Relaxed structures: P-3m1 Sc2C(0001) on Im-3m W(110)

8 cells of Sc2C(0001) on 11 of W(110), with [11-20] along [3-3-1]; the film is strained by +4.0% and −2.4% in the plane and +0.4% along its normal. The learned potential PET-MAD placed the film on the substrate, for up to three pairs of terminations. DFT then relaxed up to 6 Å on each side of the interface, with the rest of the substrate held and the rest of the film rigid, and the same atoms of each slab alone.

The interface (24 C, 48 Sc and 66 W atoms), relaxed in r2SCAN+rVV10:
138
Lattice="-6.3832 2.5792 0 -4.5594 -10.3168 0 0 0 40.32" pbc="T T F"
W -6.382 -9.024 6.582
W -10.03 -6.445 6.582
W -7.294 -6.445 6.582
W -4.559 -6.445 6.582
W -8.206 -3.866 6.582
W -5.47 -3.866 6.582
W -2.735 -3.866 6.582
W -6.382 -1.287 6.582
W -3.647 -1.287 6.582
W -0.911 -1.287 6.582
W -4.559 1.292 6.582
W -4.558 -10.315 8.733
W -8.206 -7.736 8.733
W -5.47 -7.736 8.733
W -9.118 -5.157 8.733
W -6.382 -5.157 8.733
W -3.646 -5.157 8.733
W -7.294 -2.578 8.733
W -4.558 -2.578 8.733
W -1.823 -2.578 8.733
W -5.47 0.001 8.733
W -2.734 0.001 8.733
W -6.383 -9.027 10.961
W -10.031 -6.448 10.961
W -7.295 -6.448 10.961
W -4.559 -6.448 10.961
W -8.207 -3.869 10.961
W -5.471 -3.869 10.961
W -2.736 -3.869 10.961
W -6.383 -1.29 10.961
W -3.647 -1.29 10.961
W -0.912 -1.29 10.961
W -4.559 1.29 10.961
W -8.207 -7.744 13.202
W -5.467 -7.744 13.203
W -9.116 -5.167 13.195
W -6.383 -5.165 13.195
W -3.645 -5.157 13.193
W -7.299 -2.578 13.194
W -4.561 -2.572 13.197
W -1.826 -2.57 13.197
W -5.475 0.006 13.204
W -2.736 0.005 13.202
W -6.382 2.579 13.208
W -6.382 -9.03 15.449
W -7.286 -6.455 15.431
W -4.547 -6.465 15.42
W -8.203 -3.871 15.421
W -5.474 -3.865 15.41
W -2.741 -3.864 15.425
W -6.397 -1.271 15.432
W -3.655 -1.281 15.435
W -10.016 -6.463 15.451
W -0.925 -1.278 15.454
W -4.558 1.292 15.45
W -5.39 -7.741 17.634
W -6.35 -5.195 17.583
W -3.625 -5.12 17.602
W -7.325 -2.612 17.625
W -4.611 -2.55 17.591
W -5.557 -0.011 17.644
W -10.931 -7.735 17.68
W -8.177 -7.739 17.697
W -9.062 -5.141 17.67
W -1.874 -2.582 17.686
W -2.759 0.007 17.684
Sc -6.394 -7.98 20.324
Sc -9.583 -6.646 20.268
Sc -3.645 -6.058 20.309
Sc -6.844 -4.718 20.335
Sc -7.206 -1.481 20.31
Sc -1.298 -0.881 20.292
Sc -4.507 0.487 20.308
Sc -4.044 -2.794 20.352
C -4.399 -7.742 21.588
C -7.573 -6.451 21.596
C -4.824 -4.519 21.577
C -8.011 -3.227 21.58
C -2.077 -2.598 21.572
C -5.258 -1.285 21.594
C -2.55 0.624 21.581
C -5.742 1.935 21.601
Sc -5.145 -9.477 22.767
Sc -8.345 -8.173 22.765
Sc -5.613 -6.248 22.763
Sc -8.806 -4.96 22.756
Sc -2.853 -4.323 22.756
Sc -6.049 -3.02 22.763
Sc -3.306 -1.087 22.765
Sc -6.493 0.201 22.768
Sc -4.3 -7.668 25.827
Sc -7.491 -6.379 25.827
Sc -4.756 -4.444 25.827
Sc -7.947 -3.155 25.827
Sc -2.02 -2.51 25.827
Sc -5.212 -1.221 25.827
Sc -2.476 0.714 25.827
Sc -5.668 2.004 25.827
C -5.057 -9.396 27.058
C -8.249 -8.107 27.058
C -5.513 -6.172 27.058
C -8.704 -4.883 27.058
C -2.777 -4.238 27.058
C -5.969 -2.948 27.058
C -3.233 -1.014 27.058
C -6.425 0.276 27.058
Sc -6.273 -7.897 28.288
Sc -9.464 -6.608 28.288
Sc -3.537 -5.963 28.288
Sc -6.729 -4.673 28.288
Sc -3.993 -2.739 28.288
Sc -7.185 -1.449 28.288
Sc -1.257 -0.805 28.288
Sc -4.449 0.485 28.288
Sc -4.854 -9.03 31.226
Sc -8.046 -7.74 31.226
Sc -5.31 -5.806 31.226
Sc -8.502 -4.516 31.226
Sc -2.575 -3.871 31.226
Sc -5.766 -2.582 31.226
Sc -3.031 -0.647 31.226
Sc -6.222 0.642 31.226
C -6.064 -7.531 32.492
C -9.255 -6.242 32.492
C -3.328 -5.597 32.492
C -6.52 -4.307 32.492
C -3.784 -2.373 32.492
C -6.976 -1.083 32.492
C -1.048 -0.438 32.492
C -4.24 0.851 32.492
Sc -6.831 -9.263 33.646
Sc -10.022 -7.973 33.646
Sc -4.095 -7.329 33.646
Sc -7.287 -6.039 33.646
Sc -4.551 -4.105 33.646
Sc -7.743 -2.815 33.646
Sc -1.816 -2.17 33.646
Sc -5.007 -0.881 33.646

The strained slab of P-3m1 Sc2C(0001) alone (24 C and 48 Sc atoms), relaxed in r2SCAN+rVV10:
72
Lattice="-6.3832 2.5792 0 -4.5594 -10.3168 0 0 0 26.88" pbc="T T F"
Sc -5.292 -9.706 6.818
Sc -8.484 -8.417 6.818
Sc -5.748 -6.482 6.818
Sc -8.94 -5.193 6.818
Sc -3.013 -4.548 6.818
Sc -6.204 -3.258 6.818
Sc -3.469 -1.324 6.818
Sc -6.66 -0.034 6.818
C -6.524 -8.22 7.896
C -9.716 -6.93 7.896
C -3.788 -6.285 7.896
C -6.98 -4.995 7.896
C -4.244 -3.061 7.896
C -7.436 -1.771 7.896
C -1.509 -1.127 7.896
C -4.7 0.163 7.896
Sc -4.535 -7.997 9.223
Sc -7.726 -6.707 9.223
Sc -4.991 -4.773 9.223
Sc -8.182 -3.483 9.223
Sc -2.255 -2.838 9.223
Sc -5.447 -1.549 9.223
Sc -2.711 0.386 9.223
Sc -5.903 1.675 9.223
Sc -6.37 -7.993 12.205
Sc -9.562 -6.703 12.205
Sc -3.635 -6.059 12.205
Sc -6.826 -4.769 12.205
Sc -4.09 -2.835 12.205
Sc -7.282 -1.545 12.205
Sc -1.355 -0.9 12.205
Sc -4.546 0.389 12.205
C -4.392 -7.786 13.436
C -7.583 -6.497 13.436
C -4.848 -4.562 13.436
C -8.039 -3.273 13.436
C -2.112 -2.628 13.436
C -5.304 -1.339 13.436
C -2.568 0.596 13.436
C -5.76 1.885 13.436
Sc -5.152 -9.511 14.666
Sc -8.343 -8.222 14.666
Sc -5.607 -6.287 14.666
Sc -8.799 -4.998 14.666
Sc -2.872 -4.353 14.666
Sc -6.063 -3.064 14.666
Sc -3.328 -1.129 14.666
Sc -6.519 0.161 14.666
Sc -6.925 -9.354 17.604
Sc -10.116 -8.065 17.604
Sc -4.189 -7.42 17.604
Sc -7.381 -6.13 17.604
Sc -4.645 -4.196 17.604
Sc -7.837 -2.906 17.604
Sc -1.909 -2.261 17.604
Sc -5.101 -0.972 17.604
C -4.942 -9.145 18.87
C -8.134 -7.856 18.87
C -5.398 -5.921 18.87
C -8.59 -4.632 18.87
C -2.663 -3.987 18.87
C -5.854 -2.697 18.87
C -3.119 -0.763 18.87
C -6.31 0.527 18.87
Sc -6.166 -7.653 20.024
Sc -9.357 -6.364 20.024
Sc -3.43 -5.719 20.024
Sc -6.622 -4.429 20.024
Sc -3.886 -2.495 20.024
Sc -7.077 -1.205 20.024
Sc -1.15 -0.56 20.024
Sc -4.342 0.729 20.024
